Relaxed structures from a DFT study of these cases:
- the reaction Hf* + F* + Htfac(g) → Hf(tfac)* + HF(g) (tfac = trifluoroacetylacetonate) at a top Hf atom (originally bonded to 6 F) on HfF4(100)
- the reaction Hf(tfac)* + 3 F* → Hf vacancy + HfF3(tfac)(g) (tfac = trifluoroacetylacetonate) at a top Hf atom (originally bonded to 6 F) on HfF4(100)
- the reaction Hf* + 4 F* → Hf vacancy + HfF4(g) at a top Hf atom (originally bonded to 6 F) on HfF4(100)
- the reaction Hf* + 4 F* + Htfac(g) → Hf vacancy + HfF3(tfac)(g) + HF(g) (tfac = trifluoroacetylacetonate) at a top Hf atom (originally bonded to 6 F) on HfF4(100)
- the etch reaction HfF4(s) + Htfac(g) → HfF3(tfac)(g) + HF(g) (tfac = trifluoroacetylacetonate) of bulk HfF4 (C2/c)
- a top Hf atom (originally bonded to 6 F) carrying 1 tfac (the surface has 1 F fewer; tfac = trifluoroacetylacetonate) on HfF4(100)

They can include metastable forms and reference structures, such as a clean host or a free molecule. Learned potentials proposed many of the starting structures, and made any amorphous part.

A slab (C5F130H4Hf32O2), relaxed in r2SCAN+rVV10 with the first 54 atoms held:
173
Lattice="12.5099 0 0 -3.1301 12.1119 0 0 0 32.5" pbc="T T F"
F 6.862 3.337 6
F -0.847 4.198 6.009
F -0.958 9.393 6
F 3.844 10.254 6.009
F 12.185 1.041 6.611
F 3.534 3.062 6.595
F 4.365 7.097 6.611
F 8.224 9.118 6.595
F 9.27 5.714 6.898
F 1.45 11.769 6.898
F 7.005 0.626 7.086
F -0.815 6.682 7.086
F 9.272 3.13 7.294
F 1.452 9.186 7.294
Hf 7.364 2.529 7.61
Hf 10.753 4.718 7.566
Hf -0.456 8.585 7.61
Hf 2.933 10.774 7.566
F 1.586 2.205 8.095
F 6.276 8.261 8.095
F 4.196 5.037 8.199
F 8.885 11.093 8.199
F 5.468 2.561 8.308
F 10.158 8.617 8.308
F 11.482 2.902 8.389
F 3.661 8.958 8.389
Hf -0.117 1.059 8.47
Hf 3.429 3.119 8.461
Hf 4.573 7.115 8.47
Hf 8.118 9.175 8.461
F 7.421 4.031 8.985
F -0.319 5.206 9.028
F -0.399 10.087 8.985
F 4.371 11.262 9.028
F 1.973 4.347 9.243
F 6.662 10.404 9.243
F 10.512 0.708 9.254
F 3.602 1.217 9.28
F 8.157 1.512 9.276
F 6.129 6.044 9.302
F 2.691 6.764 9.254
F 8.292 7.274 9.28
F 0.337 7.568 9.277
F -1.691 12.1 9.302
F 9.638 5.04 9.384
F 1.818 11.096 9.384
F 0.243 1.979 10.409
F 4.248 3.604 10.396
Hf 7.881 5.522 10.368
Hf 1.084 5.927 10.354
F 4.932 8.034 10.41
F 8.938 9.661 10.396
Hf 0.06 11.578 10.368
Hf 5.774 11.983 10.354
F 7.158 0.307 11.417
F 0.607 4.205 11.448
F 6.287 4.602 11.418
F 2.781 5.402 11.414
F -0.668 6.361 11.407
F -1.536 10.653 11.41
F 7.468 11.456 11.412
F 4.667 0.398 11.5
F 2.287 0.918 11.52
F 9.434 1.509 11.524
F 8.662 3.914 11.466
F 9.352 6.446 11.504
F 6.978 6.979 11.524
F 1.617 7.571 11.511
F 0.842 9.975 11.465
F 5.302 10.257 11.453
F 0.002 0.391 12.343
Hf 0.914 2.276 12.331
F 2.784 3.081 12.349
Hf 4.386 4.428 12.313
Hf 5.603 8.325 12.337
Hf 9.073 10.484 12.308
F 4.691 6.448 12.351
F 7.47 9.14 12.371
F 5.168 2.577 12.746
F 11.421 2.57 12.711
F 3.602 8.634 12.703
F 9.851 8.626 12.735
Hf 5.958 0.713 13.114
F 7.552 2.066 13.107
Hf 9.43 2.87 13.131
F 10.34 4.752 13.074
Hf 10.654 6.767 13.106
F -0.271 8.128 13.076
Hf 1.61 8.924 13.125
F 2.508 10.812 13.076
F 0.896 3.623 13.923
F 5.694 4.777 13.943
F -0.215 5.792 13.939
F 5.576 9.666 13.936
F -2.125 10.818 13.915
F 4.468 11.827 13.941
F 4.011 0.522 13.978
F 9.73 0.983 14.035
F 1.61 1.227 14.023
F 8.091 4.193 14.017
F 3.175 4.894 13.961
F 8.719 6.58 14.001
F 1.915 7.043 14.006
F 0.26 10.232 14.023
F 7.859 10.976 13.969
F 6.288 7.27 14.055
F 6.074 1.426 15.046
F -1.72 7.513 15.033
F 2.36 9.262 15.049
F 10.19 3.198 15.051
Hf 1.443 5.275 15.076
Hf 7.165 5.691 15.107
Hf 6.11 11.318 15.074
Hf -0.67 11.747 15.074
F 7.026 9.719 16.015
F 2.279 3.656 16.054
F -0.172 4.437 16.148
F -2.449 12.106 16.123
F 8.314 0.769 16.153
F 6.771 3.888 16.178
F 8.923 5.202 16.202
F 0.518 6.836 16.168
F -1.101 9.995 16.186
F 4.529 10.455 16.186
F 1.084 11.285 16.184
F 5.425 5.955 16.277
F 2.846 6.072 16.339
F 2.826 1.168 16.401
F 7.546 7.213 16.413
F 7.451 12.104 16.47
Hf 6.888 2.001 16.988
Hf 10.475 4.109 16.979
Hf -0.939 8.073 16.956
F 9.559 8.467 17.046
Hf 2.621 10.176 16.984
F 11.526 2.276 17.128
F 4.878 2.392 17.107
F 3.542 8.33 17.197
F 6.205 0.066 17.349
F 8.82 2.892 17.283
F 10.9 6.133 17.347
F 0.926 8.994 17.254
Hf 12.033 0.441 17.827
Hf 7.639 8.818 17.844
Hf 2.895 2.672 17.856
Hf 4.213 6.522 17.869
F 3.942 4.483 18.015
F 5.817 7.796 18.07
F 8.978 10.57 18.126
F 1.295 1.21 18.361
F 1.483 3.782 18.545
F 6.537 10.217 18.557
F -1.004 8.271 18.83
F 6.879 2.178 18.853
F 10.636 4.048 18.852
F 2.653 10.127 18.864
O 2.507 6.648 19.028
F 8.232 7.922 19.393
F 11.171 0.738 19.464
F 3.618 2.059 19.487
O 5.009 6.072 19.708
H 0.164 5.548 19.778
C 2.162 6.086 20.13
H 0.371 7.175 20.399
C 0.731 6.149 20.495
C 4.452 5.514 20.72
C 3.102 5.458 20.971
F 6.19 3.984 21.067
H 0.544 5.77 21.496
C 5.463 4.909 21.695
H 2.759 4.982 21.876
F 6.286 5.863 22.146
F 4.865 4.339 22.747

A slab (C5F130H4Hf32O2), relaxed in r2SCAN+rVV10 with the first 54 atoms held:
173
Lattice="12.5099 0 0 -3.1301 12.1119 0 0 0 32.5" pbc="T T F"
F 6.862 3.337 6
F -0.847 4.198 6.009
F -0.958 9.393 6
F 3.844 10.254 6.009
F 12.185 1.041 6.611
F 3.534 3.062 6.595
F 4.365 7.097 6.611
F 8.224 9.118 6.595
F 9.27 5.714 6.898
F 1.45 11.769 6.898
F 7.005 0.626 7.086
F -0.815 6.682 7.086
F 9.272 3.13 7.294
F 1.452 9.186 7.294
Hf 7.364 2.529 7.61
Hf 10.753 4.718 7.566
Hf -0.456 8.585 7.61
Hf 2.933 10.774 7.566
F 1.586 2.205 8.095
F 6.276 8.261 8.095
F 4.196 5.037 8.199
F 8.885 11.093 8.199
F 5.468 2.561 8.308
F 10.158 8.617 8.308
F 11.482 2.902 8.389
F 3.661 8.958 8.389
Hf -0.117 1.059 8.47
Hf 3.429 3.119 8.461
Hf 4.573 7.115 8.47
Hf 8.118 9.175 8.461
F 7.421 4.031 8.985
F -0.319 5.206 9.028
F -0.399 10.087 8.985
F 4.371 11.262 9.028
F 1.973 4.347 9.243
F 6.662 10.404 9.243
F 10.512 0.708 9.254
F 3.602 1.217 9.28
F 8.157 1.512 9.276
F 6.129 6.044 9.302
F 2.691 6.764 9.254
F 8.292 7.274 9.28
F 0.337 7.568 9.277
F -1.691 12.1 9.302
F 9.638 5.04 9.384
F 1.818 11.096 9.384
F 0.243 1.979 10.409
F 4.248 3.604 10.396
Hf 7.881 5.522 10.368
Hf 1.084 5.927 10.354
F 4.932 8.034 10.41
F 8.938 9.661 10.396
Hf 0.06 11.578 10.368
Hf 5.774 11.983 10.354
F 7.156 0.306 11.415
F 0.607 4.205 11.449
F 6.286 4.602 11.416
F 2.78 5.403 11.415
F -0.667 6.362 11.407
F -1.536 10.654 11.412
F 7.468 11.456 11.413
F 4.666 0.399 11.501
F 2.288 0.919 11.52
F 9.435 1.508 11.526
F 8.663 3.915 11.469
F 9.352 6.445 11.505
F 6.979 6.979 11.524
F 1.618 7.57 11.513
F 0.842 9.974 11.463
F 5.301 10.258 11.454
F 0.001 0.391 12.345
Hf 0.914 2.276 12.332
Hf 4.385 4.429 12.314
Hf 5.603 8.326 12.336
Hf 9.072 10.485 12.309
F 2.784 3.082 12.353
F 4.691 6.449 12.352
F 7.469 9.141 12.372
F 5.167 2.577 12.746
F 11.421 2.57 12.711
F 3.603 8.633 12.707
F 9.851 8.627 12.736
Hf 5.959 0.714 13.11
F 7.553 2.065 13.104
Hf 9.433 2.869 13.134
F 10.339 4.754 13.082
Hf 10.656 6.769 13.108
F -0.27 8.13 13.079
Hf 1.611 8.925 13.126
F 2.51 10.812 13.072
F 0.893 3.62 13.925
F 5.699 4.776 13.934
F -0.209 5.792 13.933
F 5.574 9.668 13.936
F -2.128 10.817 13.916
F 4.464 11.828 13.944
F 4.019 0.524 13.986
F 9.727 0.982 14.04
F 1.613 1.224 14.022
F 8.092 4.186 14.022
F 3.175 4.895 13.966
F 8.717 6.582 13.997
F 1.915 7.046 14.011
F 6.292 7.275 14.049
F 0.262 10.239 14.014
F 7.857 10.975 13.972
F 6.082 1.436 15.043
F -1.719 7.502 15.033
F 10.193 3.195 15.055
Hf 1.436 5.278 15.08
Hf 7.169 5.693 15.097
F 2.353 9.266 15.051
Hf 6.106 11.318 15.076
Hf -0.671 11.742 15.072
F 7.017 9.716 16.019
F 2.263 3.65 16.053
F -2.45 12.101 16.125
F 8.307 0.758 16.159
F 6.755 3.9 16.18
F -0.179 4.441 16.156
F 8.921 5.202 16.198
F 5.415 5.97 16.234
F 0.511 6.834 16.176
F -1.094 9.987 16.175
F 4.523 10.452 16.19
F 1.084 11.284 16.192
F 2.833 6.078 16.35
F 2.818 1.162 16.398
F 7.535 7.202 16.422
F 7.451 12.104 16.473
Hf 6.88 2.006 16.977
Hf 10.468 4.115 16.988
Hf -0.945 8.073 16.972
F 9.546 8.469 17.012
Hf 2.618 10.175 16.993
F 4.868 2.379 17.089
F 11.524 2.283 17.158
F 3.532 8.325 17.204
F 8.802 2.883 17.256
F 0.929 8.989 17.269
F 6.205 0.074 17.363
F 10.886 6.138 17.362
Hf 12.035 0.437 17.83
Hf 2.887 2.668 17.846
Hf 4.243 6.518 17.843
Hf 7.649 8.821 17.84
F 3.929 4.477 17.956
F 5.811 7.82 18.068
F 8.991 10.564 18.122
F 1.303 1.2 18.369
F 1.487 3.772 18.557
F 6.558 10.223 18.57
F 6.839 2.251 18.847
F -1.065 8.367 18.822
F 10.522 4.036 18.86
F 2.668 10.138 18.872
O 2.628 6.653 19.113
F 8.223 7.898 19.382
F 11.18 0.713 19.474
F 3.647 2.102 19.486
O 5.145 5.927 19.599
F 0.1 5.956 19.618
C 2.393 5.973 20.174
C 4.683 5.255 20.588
C 0.94 6.077 20.645
H 5.88 3.56 20.796
C 3.312 5.252 20.904
F 0.751 7.28 21.204
C 5.663 4.469 21.371
H 6.598 5.019 21.463
F 0.641 5.142 21.551
H 2.974 4.699 21.766
H 5.278 4.177 22.345

A slab (C5F130H4Hf32O2), relaxed in r2SCAN+rVV10 with the first 54 atoms held:
173
Lattice="12.5099 0 0 -3.1301 12.1119 0 0 0 32.5" pbc="T T F"
F 6.862 3.337 6
F -0.847 4.198 6.009
F -0.958 9.393 6
F 3.844 10.254 6.009
F 12.185 1.041 6.611
F 3.534 3.062 6.595
F 4.365 7.097 6.611
F 8.224 9.118 6.595
F 9.27 5.714 6.898
F 1.45 11.769 6.898
F 7.005 0.626 7.086
F -0.815 6.682 7.086
F 9.272 3.13 7.294
F 1.452 9.186 7.294
Hf 7.364 2.529 7.61
Hf 10.753 4.718 7.566
Hf -0.456 8.585 7.61
Hf 2.933 10.774 7.566
F 1.586 2.205 8.095
F 6.276 8.261 8.095
F 4.196 5.037 8.199
F 8.885 11.093 8.199
F 5.468 2.561 8.308
F 10.158 8.617 8.308
F 11.482 2.902 8.389
F 3.661 8.958 8.389
Hf -0.117 1.059 8.47
Hf 3.429 3.119 8.461
Hf 4.573 7.115 8.47
Hf 8.118 9.175 8.461
F 7.421 4.031 8.985
F -0.319 5.206 9.028
F -0.399 10.087 8.985
F 4.371 11.262 9.028
F 1.973 4.347 9.243
F 6.662 10.404 9.243
F 10.512 0.708 9.254
F 3.602 1.217 9.28
F 8.157 1.512 9.276
F 6.129 6.044 9.302
F 2.691 6.764 9.254
F 8.292 7.274 9.28
F 0.337 7.568 9.277
F -1.691 12.1 9.302
F 9.638 5.04 9.384
F 1.818 11.096 9.384
F 0.243 1.979 10.409
F 4.248 3.604 10.396
Hf 7.881 5.522 10.368
Hf 1.084 5.927 10.354
F 4.932 8.034 10.41
F 8.938 9.661 10.396
Hf 0.06 11.578 10.368
Hf 5.774 11.983 10.354
F 7.165 0.303 11.432
F 0.608 4.204 11.449
F 6.289 4.6 11.409
F 2.782 5.402 11.413
F -0.669 6.365 11.4
F -1.539 10.659 11.413
F 7.468 11.457 11.414
F 4.665 0.401 11.501
F 2.289 0.923 11.516
F 9.438 1.512 11.519
F 8.669 3.914 11.466
F 9.356 6.44 11.505
F 6.98 6.981 11.52
F 1.616 7.565 11.522
F 0.832 9.967 11.458
F 5.303 10.256 11.452
F 0.002 0.39 12.347
Hf 0.918 2.273 12.331
Hf 4.39 4.431 12.311
F 4.694 6.45 12.348
Hf 5.603 8.327 12.336
Hf 9.07 10.484 12.313
F 2.787 3.085 12.358
F 7.469 9.142 12.374
F 5.17 2.577 12.735
F 11.424 2.565 12.716
F 3.602 8.632 12.707
F 9.855 8.626 12.732
F 2.504 10.812 13.044
Hf 5.948 0.717 13.123
F 7.554 2.056 13.115
Hf 9.433 2.863 13.129
F 10.347 4.751 13.093
Hf 10.661 6.767 13.104
F -0.271 8.131 13.084
Hf 1.61 8.931 13.125
F 0.902 3.615 13.921
F 5.712 4.775 13.918
F -0.186 5.796 13.907
F 5.564 9.679 13.936
F -2.13 10.813 13.919
F 4.018 0.513 13.995
F 9.708 0.957 14.022
F 1.62 1.218 14.021
F 8.097 4.192 13.997
F 3.182 4.912 13.964
F 8.72 6.593 13.982
F 1.926 7.063 14.037
F 6.303 7.283 14.042
F 0.257 10.237 14.021
F 7.852 10.972 13.978
F 4.417 11.821 13.996
F 6.049 1.48 15.05
F -1.722 7.481 15.041
F 2.364 9.301 15.043
F 10.174 3.162 15.05
Hf 1.44 5.269 15.069
Hf 7.192 5.693 15.086
Hf 6.093 11.321 15.083
Hf -0.679 11.739 15.087
F 2.296 3.658 16.04
F 7.021 9.704 16.007
F -0.186 4.429 16.107
F -2.457 12.104 16.117
F 8.292 0.779 16.161
F 6.779 3.922 16.175
F 8.957 5.201 16.163
F 5.399 5.978 16.159
F 0.511 6.828 16.172
F -1.122 9.965 16.183
F 4.537 10.439 16.233
F 1.052 11.264 16.209
F 2.832 1.175 16.405
F 2.805 6.053 16.397
F 7.538 7.184 16.433
F 7.43 12.08 16.485
Hf 6.861 2.029 16.99
Hf 10.482 4.088 16.981
Hf -0.943 8.05 16.977
Hf 2.614 10.172 16.992
F 11.539 2.243 17.087
F 4.86 2.513 17.145
F 9.552 8.421 17.083
F 3.433 8.277 17.177
F 6.161 0.085 17.315
F 8.8 2.903 17.285
F 0.914 8.994 17.281
F 10.904 6.105 17.365
Hf 12.027 0.429 17.834
Hf 4.29 6.501 17.787
Hf 7.635 8.838 17.824
Hf 2.832 2.672 17.874
F 5.737 7.969 17.928
F 9.01 10.549 18.105
F 3.71 4.558 18.167
F 1.31 1.114 18.379
F 1.307 3.664 18.468
F 6.602 10.261 18.6
F 10.684 3.963 18.838
F -0.994 8.229 18.849
F 6.87 2.144 18.861
O 5.861 5.651 18.928
F 2.706 10.136 18.875
F 8.067 7.835 19.376
F 11.168 0.725 19.471
F 3.571 2.049 19.493
F 8.259 4.929 19.593
O 3.627 7.006 19.616
C 6.164 5.879 20.135
C 7.435 5.162 20.612
C 4.179 7.151 20.778
C 5.437 6.626 21.058
F 7.087 3.985 21.153
H 3.212 8.908 21.392
F 8.084 5.867 21.541
C 3.381 7.898 21.777
H 2.396 7.436 21.869
H 5.849 6.756 22.047
H 3.868 7.945 22.746

A slab (C5F130H4Hf32O2), relaxed in r2SCAN+rVV10 with the first 54 atoms held:
173
Lattice="12.5099 0 0 -3.1301 12.1119 0 0 0 32.5" pbc="T T F"
F 6.862 3.337 6
F -0.847 4.198 6.009
F -0.958 9.393 6
F 3.844 10.254 6.009
F 12.185 1.041 6.611
F 3.534 3.062 6.595
F 4.365 7.097 6.611
F 8.224 9.118 6.595
F 9.27 5.714 6.898
F 1.45 11.769 6.898
F 7.005 0.626 7.086
F -0.815 6.682 7.086
F 9.272 3.13 7.294
F 1.452 9.186 7.294
Hf 7.364 2.529 7.61
Hf 10.753 4.718 7.566
Hf -0.456 8.585 7.61
Hf 2.933 10.774 7.566
F 1.586 2.205 8.095
F 6.276 8.261 8.095
F 4.196 5.037 8.199
F 8.885 11.093 8.199
F 5.468 2.561 8.308
F 10.158 8.617 8.308
F 11.482 2.902 8.389
F 3.661 8.958 8.389
Hf -0.117 1.059 8.47
Hf 3.429 3.119 8.461
Hf 4.573 7.115 8.47
Hf 8.118 9.175 8.461
F 7.421 4.031 8.985
F -0.319 5.206 9.028
F -0.399 10.087 8.985
F 4.371 11.262 9.028
F 1.973 4.347 9.243
F 6.662 10.404 9.243
F 10.512 0.708 9.254
F 3.602 1.217 9.28
F 8.157 1.512 9.276
F 6.129 6.044 9.302
F 2.691 6.764 9.254
F 8.292 7.274 9.28
F 0.337 7.568 9.277
F -1.691 12.1 9.302
F 9.638 5.04 9.384
F 1.818 11.096 9.384
F 0.243 1.979 10.409
F 4.248 3.604 10.396
Hf 7.881 5.522 10.368
Hf 1.084 5.927 10.354
F 4.932 8.034 10.41
F 8.938 9.661 10.396
Hf 0.06 11.578 10.368
Hf 5.774 11.983 10.354
F 7.156 0.307 11.412
F 6.284 4.602 11.423
F 2.775 5.402 11.428
F -0.668 6.365 11.41
F -1.533 10.649 11.41
F 7.471 11.458 11.409
F 4.666 0.398 11.502
F 2.285 0.914 11.521
F 9.436 1.512 11.522
F 8.662 3.916 11.464
F 0.603 4.206 11.452
F 9.349 6.445 11.509
F 6.976 6.976 11.523
F 1.618 7.574 11.504
F 0.847 9.974 11.459
F 5.304 10.258 11.452
F 0.003 0.392 12.345
Hf 0.913 2.276 12.334
F 2.781 3.078 12.338
Hf 4.384 4.426 12.319
Hf 5.605 8.322 12.334
Hf 9.076 10.485 12.305
F 4.684 6.446 12.36
F 7.473 9.138 12.366
F 11.421 2.574 12.722
F 3.604 8.636 12.697
F 9.854 8.628 12.739
F 5.165 2.578 12.751
Hf 5.962 0.714 13.11
F 7.55 2.071 13.095
Hf 9.425 2.874 13.129
F 10.339 4.754 13.081
Hf 10.652 6.769 13.114
F -0.266 8.127 13.087
Hf 1.613 8.921 13.117
F 2.512 10.812 13.08
F 0.906 3.616 13.938
F -0.21 5.795 13.935
F 5.579 9.664 13.925
F -2.123 10.821 13.917
F 4.476 11.831 13.928
F 4.024 0.533 13.982
F 9.732 0.987 14.025
F 1.621 1.224 14.023
F 8.081 4.195 14.021
F 3.176 4.838 13.996
F 5.684 4.78 13.951
F 8.722 6.576 14.011
F 1.929 7.023 13.987
F 6.291 7.272 14.05
F 0.261 10.245 13.998
F 7.863 10.981 13.954
F 6.094 1.43 15.042
F -1.719 7.507 15.041
F 2.337 9.242 15.038
F 10.164 3.202 15.058
Hf 1.439 5.285 15.081
Hf 7.153 5.697 15.119
Hf 6.116 11.314 15.056
Hf -0.653 11.742 15.068
F 7.052 9.727 15.989
F 8.345 0.771 16.148
F -0.215 4.465 16.13
F -2.425 12.104 16.123
F 2.127 3.649 16.19
F 6.751 3.87 16.185
F 8.887 5.19 16.225
F 0.523 6.847 16.173
F -1.084 9.991 16.183
F 4.542 10.448 16.158
F 1.097 11.279 16.174
F 2.854 6.035 16.327
F 5.441 5.985 16.294
F 2.843 1.176 16.396
F 7.564 7.229 16.406
F 7.473 12.109 16.431
Hf 6.917 1.985 16.986
Hf 10.461 4.118 16.973
Hf -0.935 8.073 16.972
Hf 2.639 10.157 16.975
F 4.887 2.308 17.124
F 11.511 2.282 17.09
F 9.569 8.483 17.07
F 3.542 8.321 17.17
F 6.238 0.053 17.317
F 8.825 2.89 17.316
F 10.87 6.133 17.334
F 0.929 9.004 17.284
Hf 12.032 0.447 17.787
Hf 7.63 8.84 17.838
Hf 2.971 2.67 17.851
F 4.036 4.428 17.918
Hf 4.23 6.509 17.919
F 5.813 7.872 18.038
F 9.017 10.596 18.131
F 1.254 1.334 18.294
F 6.571 10.303 18.5
F 10.721 4.025 18.843
F -0.97 8.181 18.848
F 2.707 10.164 18.849
F 6.879 2.155 18.852
O 1.679 3.911 18.895
O 2.458 6.616 18.958
F 11.217 0.782 19.45
F 8.223 7.992 19.412
F 3.582 1.903 19.463
F 4.998 6.064 19.59
C 1.261 4.132 20.085
C 1.979 6.502 20.135
H -0.279 2.727 20.387
F 1.209 8.673 20.633
C 1.358 5.402 20.683
H 1.33 2.14 20.8
F 3.339 8.291 20.828
C 0.669 3.008 20.853
C 2.121 7.769 20.997
H 0.981 5.503 21.689
H 0.484 3.275 21.89
F 1.954 7.513 22.3

A molecule (C5F6H4HfO2), relaxed in r2SCAN+rVV10:
18
C5F6H4HfO2
Hf 0.509 -1.89 1.62
F 1.935 -2.925 0.932
F -0.714 -3.269 2.087
F 0.853 -1.164 3.334
O -1.019 -1.166 0.383
C -1.145 -0.169 -0.407
C -2.519 -0.122 -1.082
F -2.719 -1.238 -1.793
F -3.482 -0.037 -0.158
F -2.644 0.924 -1.91
C -0.208 0.799 -0.681
C 1.066 0.77 -0.069
C 2.079 1.821 -0.367
O 1.397 -0.137 0.748
H -0.451 1.589 -1.373
H 2.983 1.342 -0.748
H 2.357 2.316 0.565
H 1.721 2.556 -1.082
